Relaxed structures from a DFT study of the gas-phase silylation Cu(P(CH3)3)Cp + SiH4 → Cu(P(CH3)3)(SiH3) + CpH

They can include metastable forms and fragments. Learned potentials proposed many of the starting structures.

A free molecule (3 C, 1 Cu, 12 H, 1 P and 1 Si atoms, singlet), relaxed in ωB97X-D3(BJ):
18
pbc="F F F"
Cu 1.252 0.989 -0.006
C -1.041 -0.971 1.647
H -0.209 -1.494 2.139
H -1.311 -0.103 2.266
H -1.906 -1.649 1.576
P -0.509 -0.399 0.003
C -0.277 -1.953 -0.918
H -1.177 -2.585 -0.873
H 0.575 -2.504 -0.494
H -0.046 -1.724 -1.968
C -2.04 0.278 -0.713
H -1.859 0.567 -1.758
H -2.86 -0.455 -0.675
H -2.335 1.181 -0.157
Si 3.062 2.412 -0.016
H 4.02 2.226 1.126
H 3.941 2.311 -1.23
H 2.721 3.874 0.048

The products' complex (8 C, 1 Cu, 18 H, 1 P and 1 Si atoms, singlet), relaxed in ωB97X-D3(BJ):
29
pbc="F F F"
Cu 0.608 0.612 -0.198
C -0.499 0.542 3.009
H -1.163 0.087 3.76
H -0.575 1.638 3.072
H 0.544 0.26 3.219
P -0.912 -0.003 1.324
C -2.7 0.35 1.206
H -2.86 1.438 1.218
H -3.265 -0.105 2.035
H -3.084 -0.04 0.252
C -0.865 -1.817 1.456
H 0.17 -2.122 1.665
H -1.528 -2.187 2.254
H -1.165 -2.259 0.495
C 1.503 0.151 -2.917
H 1.73 0.469 -3.954
C 0.953 1.329 -2.139
H 1.466 2.292 -2.089
C -0.413 1.139 -1.933
H -1.143 1.912 -1.683
C -0.757 -0.222 -2.404
H -1.749 -0.672 -2.316
C 0.34 -0.812 -2.924
H 0.393 -1.824 -3.331
Si 2.695 0.131 0.661
H 3.703 -0.451 -0.295
H 2.71 -0.864 1.798
H 3.432 1.3 1.26
H 2.429 -0.271 -2.5
